Relaxed structures: Mo0.75W0.25Se2 on PtSeTe

In the stack, the two sheets are strained by up to about 3% to share a cell.

The stack (Mo12Pt13Se45Te13W4), relaxed in r2SCAN+rVV10:
87
Lattice="13.5281 0 0 6.764 11.7156 0 0 0 23.731" pbc="T T F"
Se 7.805 0.302 6.957
Se 4.164 1.204 6.958
Se 14.049 2.102 6.96
Se 10.405 3.004 6.958
Se 6.764 3.906 6.956
Se 3.123 4.806 6.957
Se 13.006 5.707 6.958
Se 9.363 6.608 6.956
Se 5.724 7.508 6.956
Se 15.611 8.41 6.957
Se 11.966 9.313 6.958
Se 8.324 10.214 6.958
Se 18.213 11.115 6.959
Pt 0 0 8.311
Pt 9.887 0.903 8.306
Pt 6.244 1.804 8.305
Pt 2.603 2.703 8.307
Pt 12.487 3.605 8.307
Pt 8.845 4.507 8.306
Pt 5.204 5.407 8.306
Pt 15.09 6.305 8.305
Pt 11.443 7.21 8.304
Pt 7.803 8.11 8.305
Pt 17.691 9.01 8.304
Pt 14.05 9.914 8.303
Pt 10.406 10.815 8.305
Te 2.083 0.604 9.775
Te 11.967 1.501 9.777
Te 8.328 2.405 9.775
Te 4.686 3.307 9.777
Te 14.566 4.203 9.775
Te 10.92 5.107 9.774
Te 7.283 6.008 9.778
Te 17.171 6.903 9.773
Te 13.525 7.809 9.764
Te 9.882 8.716 9.771
Te 6.245 9.609 9.776
Te 16.135 10.51 9.768
Te 12.491 11.42 9.767
Se 3.693 2.123 13.431
Se 7.064 2.123 13.432
Se 10.455 2.125 13.43
Se 13.836 2.125 13.429
Se 8.766 5.049 13.424
Se 12.152 5.048 13.435
Se 5.383 5.05 13.427
Se 15.533 5.057 13.43
Se 7.08 7.981 13.428
Se 10.458 7.976 13.439
Se 13.845 7.985 13.447
Se 17.218 7.99 13.436
Se 8.766 10.901 13.432
Se 12.143 10.904 13.441
Se 15.523 10.909 13.442
Se 18.909 10.911 13.427
Mo 0.304 0.167 15.066
Mo 3.696 0.166 15.071
Mo 7.064 0.167 15.074
Mo 10.461 0.168 15.069
Mo 2.001 3.107 15.067
W 5.38 3.1 15.067
Mo 8.763 3.105 15.067
W 12.147 3.098 15.067
Mo 3.688 6.027 15.069
Mo 7.081 6.024 15.066
Mo 10.451 6.021 15.07
Mo 13.846 6.024 15.073
Mo 5.385 8.966 15.068
W 8.766 8.954 15.069
Mo 12.147 8.962 15.077
W 15.53 8.959 15.075
Se 3.694 2.125 16.704
Se 7.07 2.126 16.704
Se 10.459 2.125 16.703
Se 13.835 2.125 16.702
Se 5.383 5.048 16.702
Se 12.147 5.046 16.704
Se 8.764 5.05 16.706
Se 15.53 5.051 16.708
Se 7.078 7.982 16.703
Se 10.452 7.981 16.706
Se 13.842 7.982 16.71
Se 17.219 7.983 16.705
Se 8.764 10.905 16.703
Se 12.145 10.91 16.711
Se 15.529 10.908 16.707
Se 18.911 10.91 16.706
